Relaxed structures: C2/m CoGe(110) on Imm2 SrSi6N8(110)

3 cells of CoGe(110) on 3 of SrSi6N8(110), with [001] along [001]; the film is strained by +2.0% and −1.6% in the plane and +0.1% along its normal. The learned potential PET-MAD placed the film on the substrate, for up to three pairs of terminations. DFT then relaxed up to 6 Å on each side of the interface, with the rest of the substrate held and the rest of the film rigid, and the same atoms of each slab alone.

The interface (48 Co, 48 Ge, 96 N, 72 Si and 12 Sr atoms), relaxed in r2SCAN+rVV10:
276
Lattice="4.8067 0 0 -2.4033 18.2318 0 0 0 51.84" pbc="T T F"
N 0.608 4.016 6.795
N 3.012 10.094 6.795
N 0.608 16.171 6.795
Si 0.482 2.407 7.058
Si 2.886 8.485 7.058
Si 0.482 14.562 7.058
Si -0.137 4.965 7.917
Si 2.266 11.043 7.917
Si -0.137 17.12 7.917
N 3.074 4.891 8.232
N 0.67 10.968 8.232
N -1.733 17.046 8.232
N 0.266 1.736 8.563
N 2.669 7.814 8.563
N 0.265 13.891 8.563
Si -0.004 0.119 9.043
Si 2.399 6.196 9.043
Si -0.004 12.273 9.043
N 0.678 5.882 9.14
N 3.081 11.959 9.14
N 0.678 18.036 9.14
Sr 2.47 2.981 9.944
Sr 0.067 9.058 9.944
Sr 2.47 15.135 9.944
Si -0.052 5.607 10.724
N 3.066 6.016 10.66
Si 2.352 11.684 10.724
N 0.662 12.094 10.66
Si -0.051 17.762 10.724
N -1.741 18.171 10.66
N 0.263 4.015 11.159
N 2.666 10.093 11.159
N 0.263 16.17 11.159
N 3.057 0.735 11.795
N 0.654 6.812 11.795
N 3.057 12.89 11.795
Si 4.717 0.347 12.146
Si 2.314 6.424 12.146
Si -0.089 12.502 12.146
Si -0.054 3.345 12.654
Si 2.349 9.423 12.654
Si -0.054 15.5 12.654
N 0.646 1.758 12.82
N 3.05 7.835 12.82
N 0.646 13.912 12.82
N 3.05 3.194 13.003
N 0.646 9.271 13.003
N -1.757 15.348 13.003
Si 2.349 1.606 13.169
Si -0.054 7.684 13.169
Si 2.349 13.761 13.169
Si 2.312 4.617 13.673
Si -0.091 10.694 13.673
Si 2.312 16.771 13.673
N 0.65 4.217 14.012
N 3.054 10.294 14.012
N 0.65 16.371 14.012
N 2.671 0.921 14.661
N 0.268 6.998 14.661
N 2.671 13.076 14.661
Si -0.054 5.415 15.094
Si 2.349 11.493 15.094
Si -0.054 17.57 15.094
N 3.05 5.046 15.186
N 0.646 11.123 15.186
N -1.757 17.2 15.186
Sr 0 1.981 15.909
Sr 2.403 8.058 15.909
Sr 0 14.135 15.909
N 0.646 4.993 16.633
N 3.05 11.07 16.633
N 0.646 17.147 16.633
Si 2.349 4.623 16.725
Si -0.054 10.7 16.725
Si 2.349 16.778 16.725
N 2.671 3.04 17.158
N 0.268 9.117 17.158
N 2.671 15.194 17.158
N 3.054 5.822 17.807
N 0.65 11.899 17.807
N -1.753 17.976 17.807
Si -0.091 5.422 18.146
Si 2.312 11.499 18.146
Si -0.091 17.577 18.146
Si 2.349 2.355 18.65
Si -0.054 8.432 18.65
Si 2.349 14.509 18.65
N 3.05 0.767 18.816
N 0.646 6.845 18.816
N 3.05 12.922 18.816
N 0.646 2.204 18.999
N 3.05 8.281 18.999
N 0.646 14.358 18.999
Si -0.054 0.616 19.165
Si 2.349 6.693 19.165
Si -0.054 12.771 19.165
Si -0.092 3.626 19.669
Si 2.312 9.704 19.669
Si -0.092 15.781 19.669
N 3.054 3.227 20.008
N 0.65 9.304 20.008
N -1.753 15.381 20.008
N 2.671 6.008 20.657
N 0.268 12.085 20.657
N -2.136 18.163 20.657
Si 2.349 4.425 21.09
Si -0.054 10.502 21.09
Si 2.349 16.58 21.09
N 0.646 4.056 21.182
N 3.05 10.133 21.182
N 0.646 16.21 21.182
Sr 2.403 0.99 21.905
Sr 0 7.068 21.905
Sr 2.403 13.145 21.905
N 3.05 4.003 22.629
N 0.646 10.08 22.629
N -1.757 16.157 22.629
Si -0.054 3.633 22.721
Si 2.349 9.71 22.721
Si -0.054 15.787 22.721
N 0.268 2.05 23.154
N 2.671 8.127 23.154
N 0.268 14.204 23.154
N 0.65 4.831 23.803
N 3.054 10.909 23.803
N 0.65 16.986 23.803
Si 2.312 4.432 24.142
Si -0.091 10.509 24.142
Si 2.312 16.586 24.142
Si -0.054 1.365 24.646
Si 2.349 7.442 24.646
Si -0.054 13.519 24.646
N 3.05 5.854 24.812
N 0.646 11.932 24.812
N -1.757 18.009 24.812
N 3.05 1.213 24.995
N 0.646 7.29 24.995
N -1.757 13.368 24.995
Si -0.054 5.703 25.161
Si 2.349 11.78 25.161
Si -0.054 17.857 25.161
Si 2.357 2.64 25.668
Si -0.119 8.695 25.678
Si 2.304 14.796 25.668
N 0.705 2.209 25.996
N 3.024 8.31 26.028
N 0.641 14.393 26.029
N 0.34 5 26.617
N 2.592 11.061 26.643
N 0.258 17.19 26.656
Si 0.054 3.425 27.066
Si 2.28 9.481 27.114
Si -0.071 15.61 27.097
N 3.172 3.041 27.154
N 0.575 9.086 27.229
N -1.779 15.283 27.175
Sr 0.042 11.948 27.789
Sr 2.39 18.17 27.834
Sr 2.264 5.916 28.047
N 0.878 3.05 28.567
Si 2.572 2.694 28.737
Si -0.22 8.594 28.736
N 2.957 9.221 28.688
Si 2.309 14.812 28.699
N 0.64 15.332 28.667
N 2.412 13.124 28.921
N -0.207 6.948 29.094
N 2.893 1.094 29.196
N 3.381 3.879 29.757
N 0.507 9.585 29.906
N -1.794 15.816 29.893
Si 0.244 3.494 30.102
Si -0.136 15.881 30.115
Si 2.195 9.651 30.201
Si 2.675 12.866 30.544
Si -0.324 6.234 30.612
N 0.947 5.005 30.651
Si 2.467 0.758 30.78
N 2.495 11.219 30.95
N 0.404 17.292 30.983
Co 2.683 4.795 31.366
Co -1.632 14.708 31.664
Ge 0.073 9.043 31.763
Co 1.384 2.427 31.893
Ge 0.776 14.715 32.132
Co 2.526 8.633 32.151
Ge 3.829 2.797 32.302
Co 1.782 16.884 32.353
Co 0.334 4.713 32.535
Co -1.157 10.937 32.452
Co 1.264 10.994 32.506
Co -0.618 16.938 32.565
Co -0.801 6.926 32.658
Ge 1.582 6.678 33.086
Ge 0.612 0.638 33.187
Co 3.05 0.849 33.22
Co -0.121 13.046 33.323
Ge 2.339 12.876 33.381
Ge 1.568 3.525 34.003
Ge -1.722 15.601 34.002
Ge 2.411 9.746 34.082
Ge 3.833 5.185 34.413
Ge -0.012 11.027 34.504
Ge 0.698 17.127 34.461
Co 2.461 7.586 35.123
Co 1.545 1.554 35.324
Ge 3.942 1.685 35.41
Ge 0.027 7.739 35.416
Co -1.652 13.709 35.401
Ge 0.725 13.83 35.465
Co 2.754 3.741 35.946
Co 0.336 3.713 36.028
Co -1.212 9.735 36.035
Co 1.921 15.849 36.019
Co -0.48 15.85 36.017
Co 1.196 9.763 36.059
Ge 1.547 5.724 36.661
Co 3.937 5.851 36.693
Ge 2.352 11.773 36.708
Co -0.082 11.896 36.693
Ge -1.688 17.869 36.658
Co 0.696 17.988 36.676
Ge 1.579 2.37 37.533
Ge 2.381 8.447 37.533
Ge -1.625 14.524 37.533
Ge 3.941 3.886 38.021
Ge -0.065 9.964 38.021
Ge 0.736 16.041 38.021
Co 1.61 0.412 38.854
Ge 3.992 0.531 38.895
Co 2.411 6.489 38.854
Ge -0.014 6.608 38.895
Co -1.594 12.567 38.854
Ge 0.787 12.685 38.895
Co 0.371 2.547 39.539
Co 2.774 2.547 39.54
Co 1.172 8.624 39.539
Co 3.575 8.625 39.54
Co -0.43 14.702 39.54
Co 1.973 14.701 39.539
Ge 1.563 4.573 40.191
Co 3.946 4.687 40.232
Ge 2.364 10.65 40.191
Co -0.059 10.764 40.232
Ge -1.641 16.728 40.191
Co 0.742 16.842 40.232
Ge 1.603 1.242 41.06
Ge 2.404 7.319 41.06
Ge -1.602 13.396 41.06
Ge 3.967 2.69 41.529
Ge -0.038 8.767 41.529
Ge 0.763 14.844 41.529
Co 2.419 5.385 42.362
Ge -0.012 5.511 42.425
Co 3.22 11.463 42.362
Ge 0.789 11.589 42.425
Co -0.786 17.54 42.362
Ge 1.591 17.666 42.425
Co 0.389 1.423 43.084
Co 2.76 1.444 43.107
Co 1.19 7.5 43.084
Co 3.561 7.521 43.107
Co -0.444 13.599 43.107
Co 1.991 13.577 43.084
Ge 1.547 3.489 43.56
Ge 2.349 9.566 43.56
Ge -1.657 15.644 43.56
Co 3.944 3.584 43.658
Co -0.062 9.662 43.658
Co 0.739 15.739 43.658
Ge 1.67 0.026 44.682
Ge 2.472 6.103 44.682
Ge -1.534 12.18 44.682
Ge 3.996 1.606 45.094
Ge -0.01 7.683 45.094
Ge 0.791 13.761 45.094

The strained slab of C2/m CoGe(110) alone (48 Co and 48 Ge atoms), relaxed in r2SCAN+rVV10:
96
Lattice="4.8067 0 0 -2.4033 18.2318 0 0 0 26.88" pbc="T T F"
Ge 3.965 2.887 6.846
Ge -0.038 8.964 6.845
Ge 0.762 15.04 6.848
Co 1.588 2.687 6.95
Co 2.392 8.764 6.948
Co -1.616 14.839 6.952
Co 2.757 4.847 7.448
Co -1.246 10.923 7.448
Co -0.447 17 7.447
Co 0.332 4.818 7.48
Co 1.136 10.895 7.48
Co 1.935 16.972 7.479
Ge 0.717 0.718 7.915
Ge 1.517 6.796 7.913
Ge 2.321 12.872 7.923
Co 3.124 0.942 8.069
Co -0.882 7.021 8.07
Co -0.078 13.096 8.071
Ge 1.561 3.581 8.986
Ge 2.364 9.656 8.986
Ge -1.644 15.737 8.987
Ge 3.918 5.061 9.419
Ge -0.085 11.135 9.419
Ge 0.714 17.215 9.419
Co 1.583 1.554 10.262
Ge 3.981 1.672 10.265
Co 2.385 7.63 10.263
Ge -0.024 7.748 10.265
Co -1.622 13.709 10.261
Ge 0.776 13.826 10.267
Co 0.353 3.704 10.964
Co 2.769 3.687 10.952
Co -1.236 9.764 10.952
Co 1.155 9.781 10.963
Co -0.436 15.842 10.952
Co 1.955 15.859 10.964
Ge 1.538 5.718 11.602
Co 3.918 5.834 11.633
Ge 2.34 11.795 11.601
Co -0.087 11.911 11.633
Ge -1.667 17.873 11.602
Co 0.713 17.988 11.633
Ge 1.591 2.36 12.468
Ge 2.392 8.437 12.468
Ge -1.614 14.515 12.468
Ge 3.952 3.877 12.956
Ge -0.053 9.954 12.956
Ge 0.748 16.031 12.956
Co 1.622 0.403 13.79
Ge 4.003 0.521 13.83
Co 2.423 6.48 13.79
Ge -0.002 6.598 13.83
Co -1.583 12.557 13.79
Ge 0.799 12.676 13.83
Co 0.382 2.537 14.475
Co 2.786 2.538 14.475
Co 1.184 8.615 14.475
Co 3.587 8.615 14.475
Co -0.419 14.692 14.475
Co 1.985 14.692 14.475
Ge 1.575 4.564 15.127
Ge 2.376 10.641 15.127
Ge -1.63 16.718 15.127
Co 3.958 4.678 15.168
Co -0.047 10.755 15.168
Co 0.754 16.832 15.168
Ge 1.615 1.232 15.995
Ge 2.416 7.309 15.995
Ge -1.59 13.386 15.995
Ge 3.979 2.68 16.464
Ge -0.027 8.758 16.464
Ge 0.774 14.835 16.464
Co 2.43 5.376 17.297
Co 3.231 11.453 17.297
Co -0.774 17.53 17.297
Ge 0 5.502 17.36
Ge 0.801 11.579 17.36
Ge 1.602 17.656 17.36
Co 0.4 1.413 18.02
Co 2.772 1.435 18.042
Co 1.201 7.49 18.02
Co 3.573 7.512 18.042
Co -0.433 13.589 18.042
Co 2.002 13.567 18.02
Ge 1.559 3.48 18.496
Ge 2.36 9.557 18.496
Ge -1.645 15.634 18.496
Co 3.956 3.575 18.593
Co -0.05 9.652 18.593
Co 0.751 15.729 18.593
Ge 1.682 0.016 19.618
Ge 2.483 6.094 19.618
Ge -1.522 12.171 19.618
Ge 4.007 1.597 20.029
Ge 0.002 7.674 20.029
Ge 0.803 13.751 20.029

The interface (48 Co, 48 Ge, 96 N, 72 Si and 12 Sr atoms), relaxed in r2SCAN+rVV10:
276
Lattice="4.8067 0 0 -2.4033 18.2318 0 0 0 51.84" pbc="T T F"
N 0.608 4.016 6.801
N 3.012 10.094 6.801
N 0.608 16.171 6.801
Si 0.482 2.407 7.065
Si 2.886 8.485 7.065
Si 0.482 14.562 7.065
Si -0.137 4.965 7.924
Si 2.266 11.043 7.924
Si -0.137 17.12 7.924
N 3.074 4.891 8.238
N 0.67 10.968 8.238
N -1.733 17.046 8.238
N 0.266 1.736 8.57
N 2.669 7.814 8.57
N 0.265 13.891 8.57
Si -0.004 0.119 9.05
N 0.678 5.882 9.146
Si 2.399 6.196 9.05
N 3.081 11.959 9.146
Si -0.004 12.273 9.05
N 0.678 18.036 9.146
Sr 2.47 2.981 9.951
Sr 0.067 9.058 9.951
Sr 2.47 15.135 9.951
Si -0.052 5.607 10.731
N 3.066 6.016 10.667
Si 2.352 11.684 10.731
N 0.662 12.094 10.667
Si -0.051 17.762 10.731
N -1.741 18.171 10.667
N 0.263 4.015 11.166
N 2.666 10.093 11.166
N 0.263 16.17 11.166
N 3.057 0.735 11.802
N 0.654 6.812 11.802
N 3.057 12.89 11.802
Si 4.717 0.347 12.152
Si 2.314 6.424 12.152
Si -0.089 12.502 12.152
Si -0.054 3.345 12.66
Si 2.349 9.423 12.66
Si -0.054 15.5 12.66
N 0.646 1.758 12.826
N 3.05 7.835 12.826
N 0.646 13.912 12.826
N 3.05 3.194 13.01
N 0.646 9.271 13.01
N -1.757 15.348 13.01
Si 2.349 1.606 13.176
Si -0.054 7.684 13.176
Si 2.349 13.761 13.176
Si 2.312 4.617 13.68
Si -0.091 10.694 13.68
Si 2.312 16.771 13.68
N 0.65 4.217 14.019
N 3.054 10.294 14.019
N 0.65 16.371 14.019
N 2.671 0.921 14.668
N 0.268 6.998 14.668
N 2.671 13.076 14.668
Si -0.054 5.415 15.1
Si 2.349 11.493 15.1
Si -0.054 17.57 15.1
N 3.05 5.046 15.193
N 0.646 11.123 15.193
N -1.757 17.2 15.193
Sr 0 1.981 15.916
Sr 2.403 8.058 15.916
Sr 0 14.135 15.916
N 0.646 4.993 16.64
N 3.05 11.07 16.64
N 0.646 17.147 16.64
Si 2.349 4.623 16.732
Si -0.054 10.7 16.732
Si 2.349 16.778 16.732
N 2.671 3.04 17.165
N 0.268 9.117 17.165
N 2.671 15.194 17.165
N 3.054 5.822 17.813
N 0.65 11.899 17.813
N -1.753 17.976 17.813
Si -0.091 5.422 18.152
Si 2.312 11.499 18.152
Si -0.091 17.577 18.152
Si 2.349 2.355 18.656
Si -0.054 8.432 18.656
Si 2.349 14.509 18.656
N 3.05 0.767 18.823
N 0.646 6.845 18.823
N 3.05 12.922 18.823
N 0.646 2.204 19.006
N 3.05 8.281 19.006
N 0.646 14.358 19.006
Si -0.054 0.616 19.172
Si 2.349 6.693 19.172
Si -0.054 12.771 19.172
Si -0.092 3.626 19.676
Si 2.312 9.704 19.676
Si -0.092 15.781 19.676
N 3.054 3.227 20.015
N 0.65 9.304 20.015
N -1.753 15.381 20.015
N 2.671 6.008 20.664
N 0.268 12.085 20.664
N -2.136 18.163 20.664
Si 2.349 4.425 21.096
Si -0.054 10.502 21.096
Si 2.349 16.58 21.096
N 0.646 4.056 21.189
N 3.05 10.133 21.189
N 0.646 16.21 21.189
Sr 2.403 0.99 21.912
Sr 0 7.068 21.912
Sr 2.403 13.145 21.912
N 3.05 4.003 22.636
N 0.646 10.08 22.636
N -1.757 16.157 22.636
Si -0.054 3.633 22.728
Si 2.349 9.71 22.728
Si -0.054 15.787 22.728
N 0.268 2.05 23.161
N 2.671 8.127 23.161
N 0.268 14.204 23.161
N 0.65 4.831 23.809
N 3.054 10.909 23.809
N 0.65 16.986 23.809
Si 2.312 4.432 24.148
Si -0.091 10.509 24.148
Si 2.312 16.586 24.148
Si -0.054 1.365 24.652
Si 2.349 7.442 24.652
Si -0.054 13.519 24.652
N 3.05 5.854 24.819
N 0.646 11.932 24.819
N -1.757 18.009 24.819
N 3.05 1.213 25.002
N 0.646 7.29 25.002
N -1.757 13.368 25.002
Si -0.054 5.703 25.168
Si 2.349 11.78 25.168
Si -0.054 17.857 25.168
Si 2.322 2.636 25.67
Si -0.122 8.693 25.675
Si 2.348 14.789 25.714
N 0.659 2.255 25.997
N 3.019 8.32 26.018
N 0.684 14.375 26.026
N 0.269 5.068 26.667
N 2.607 11.095 26.654
N 0.274 17.149 26.675
Si -0.03 3.469 27.062
Si 2.27 9.511 27.076
Si 0.01 15.551 27.138
N 3.095 3.039 27.153
N 0.58 9.087 27.201
N -1.687 15.144 27.262
Sr 0.084 12.042 27.764
Sr 2.37 6.087 27.961
Sr 4.554 0.003 28.071
N 0.733 3.2 28.591
N 2.935 9.227 28.64
N 0.767 15.124 28.682
Si 2.433 2.902 28.767
Si -0.182 8.906 28.795
Si 2.477 14.647 28.806
N 2.793 13.012 29.198
N 2.756 1.375 29.394
N -0.089 7.308 29.381
N 3.136 4.188 29.625
N 0.509 10.233 29.632
Si -0.091 3.802 29.974
Si 2.075 9.815 29.997
N -1.636 15.568 30.126
Si 0.073 15.768 30.174
N 0.666 17.293 30.507
Si -1.618 12.576 30.765
Si 2.868 0.683 30.915
N 0.561 5.096 30.909
Si -0.212 6.659 30.914
N 2.903 10.894 31.039
Ge 0.474 2.179 31.579
Ge 1.945 14.864 31.613
Ge 1.682 8.259 31.68
Co -0.319 11.091 32.27
Co 4.003 4.894 32.506
Ge 1.615 4.986 32.544
Co 0.697 16.863 32.461
Ge 2.031 11.102 32.782
Ge -1.737 17.156 32.791
Co 1.833 0.917 32.929
Co -1.457 13.206 32.878
Co 4.179 0.887 32.979
Co 0.297 7.07 33.04
Co 0.942 13.135 33.037
Co 2.783 6.975 33.07
Ge 3.083 2.924 33.715
Co 0.674 3.067 33.743
Ge -0.906 9.043 33.737
Co 1.47 9.143 33.827
Ge -0.226 15.077 33.813
Co 2.184 15.256 33.878
Ge -0.256 11.854 34.542
Ge 3.975 5.705 34.644
Ge 0.635 17.889 34.606
Ge 0.608 1.115 35.032
Ge 2.202 13.262 35.036
Ge 1.509 7.141 35.055
Co 3.936 3.725 35.904
Co -0.123 9.853 35.887
Co 0.677 15.914 35.929
Ge 1.513 3.846 35.96
Ge 2.266 9.954 35.974
Ge -1.744 16.025 36.021
Co 0.302 5.865 36.621
Co 2.693 5.876 36.608
Co -1.361 11.967 36.591
Co 1.034 11.971 36.564
Co -0.563 18.038 36.602
Co 1.843 18.054 36.604
Ge 3.041 1.832 37.236
Ge -0.965 7.91 37.236
Ge -0.164 13.987 37.236
Co 0.615 1.951 37.276
Co 1.416 8.028 37.276
Co 2.217 14.105 37.276
Ge 3.892 4.554 38.109
Ge -0.113 10.631 38.109
Ge 0.688 16.708 38.109
Ge 1.447 6.07 38.597
Ge 2.248 12.148 38.597
Ge -1.757 18.225 38.597
Co 3.923 2.596 39.431
Co -0.082 8.673 39.431
Co 0.719 14.751 39.431
Ge 1.498 2.715 39.471
Ge 2.299 8.792 39.471
Ge -1.706 14.869 39.471
Co 0.285 4.732 40.099
Co 2.686 4.741 40.087
Co -1.319 10.818 40.087
Co 1.086 10.809 40.099
Co -0.518 16.895 40.087
Co 1.887 16.887 40.099
Ge 3.078 0.674 40.712
Ge 3.879 6.752 40.712
Ge -0.126 12.829 40.712
Co 0.657 0.799 40.795
Co 1.458 6.877 40.795
Co 2.259 12.954 40.795
Ge 3.913 3.488 41.668
Ge -0.092 9.565 41.668
Ge 0.709 15.642 41.668
Ge 1.477 4.887 42.089
Ge 2.278 10.964 42.089
Ge -1.728 17.041 42.089
Co 3.926 1.494 42.837
Co -0.08 7.572 42.837
Co 0.721 13.649 42.837
Ge 1.551 1.671 42.922
Ge 2.352 7.748 42.922
Ge -1.654 13.825 42.922
Co 2.685 3.647 43.625
Co 3.486 9.724 43.625
Co -0.519 15.801 43.625
Co 0.272 3.673 43.712
Co 1.073 9.75 43.712
Co 1.874 15.828 43.712
Ge 3.827 5.639 44.161
Co 1.433 5.84 44.167
Ge -0.179 11.716 44.161
Co 2.234 11.918 44.167
Ge 0.623 17.793 44.161
Co -1.771 17.995 44.167
Ge -0.094 1.854 45.058
Ge 0.707 7.931 45.058
Ge 1.508 14.008 45.058

The strained slab of C2/m CoGe(110) alone (48 Co and 48 Ge atoms), relaxed in r2SCAN+rVV10:
96
Lattice="4.8067 0 0 -2.4033 18.2318 0 0 0 26.88" pbc="T T F"
Ge -0.306 2.736 6.708
Ge 0.495 8.813 6.708
Ge 1.297 14.89 6.708
Co 3.883 4.817 7.619
Ge 1.484 5.012 7.619
Co -0.123 10.895 7.619
Ge 2.285 11.089 7.619
Co 0.679 16.972 7.619
Ge -1.72 17.166 7.619
Co 4.27 0.918 8.084
Co 0.264 6.996 8.084
Co 1.065 13.073 8.084
Co 1.847 0.931 8.158
Co 2.647 7.008 8.158
Co -1.358 13.085 8.158
Ge 2.978 2.905 8.878
Co 0.61 3.076 8.919
Ge -1.028 8.982 8.877
Co 1.411 9.153 8.919
Ge -0.227 15.06 8.877
Co 2.212 15.231 8.919
Ge 3.85 5.77 9.692
Ge -0.156 11.847 9.692
Ge 0.646 17.924 9.692
Ge 0.614 1.11 10.129
Ge 1.415 7.187 10.129
Ge 2.216 13.264 10.129
Co 3.861 3.775 10.988
Co -0.144 9.852 10.988
Co 0.657 15.93 10.988
Ge 1.444 3.9 11.079
Ge 2.245 9.978 11.079
Ge -1.76 16.055 11.079
Co 0.231 5.911 11.689
Co 2.64 5.912 11.697
Co -1.366 11.989 11.697
Co 1.032 11.988 11.688
Co -0.564 18.066 11.697
Co 1.833 18.065 11.689
Ge 3.02 1.857 12.327
Ge -0.986 7.935 12.327
Ge -0.185 14.012 12.327
Co 0.594 1.976 12.367
Co 1.395 8.053 12.367
Co 2.196 14.13 12.367
Ge 3.871 4.579 13.2
Ge -0.134 10.656 13.2
Ge 0.667 16.733 13.2
Ge 0.625 0.018 13.688
Ge 1.426 6.096 13.688
Ge 2.227 12.173 13.688
Co 3.902 2.621 14.521
Co -0.103 8.698 14.521
Co 0.698 14.776 14.521
Ge 1.477 2.74 14.562
Ge 2.278 8.817 14.562
Ge -1.728 14.894 14.562
Co 0.263 4.757 15.19
Co 2.665 4.766 15.177
Co -1.341 10.843 15.177
Co 1.064 10.835 15.19
Co -0.539 16.921 15.177
Co 1.865 16.912 15.19
Ge 3.057 0.699 15.803
Ge 3.858 6.777 15.803
Ge -0.148 12.854 15.803
Co 0.636 0.824 15.885
Co 1.437 6.902 15.885
Co 2.238 12.979 15.885
Ge 3.892 3.513 16.759
Ge -0.113 9.59 16.759
Ge 0.688 15.668 16.759
Ge 1.456 4.912 17.179
Ge 2.257 10.989 17.179
Ge -1.749 17.067 17.179
Co 3.905 1.52 17.927
Co -0.101 7.597 17.927
Co 0.7 13.674 17.927
Ge 1.529 1.696 18.012
Ge 2.33 7.773 18.012
Ge -1.675 13.851 18.012
Co 2.664 3.672 18.716
Co 3.465 9.749 18.716
Co -0.54 15.826 18.716
Co 0.251 3.698 18.803
Co 1.052 9.775 18.803
Co 1.853 15.853 18.803
Ge 3.806 5.664 19.252
Co 1.412 5.866 19.258
Ge -0.2 11.741 19.252
Co 2.213 11.943 19.258
Ge 0.601 17.818 19.252
Co -1.792 18.02 19.258
Ge -0.115 1.879 20.148
Ge 0.686 7.956 20.148
Ge 1.487 14.034 20.148
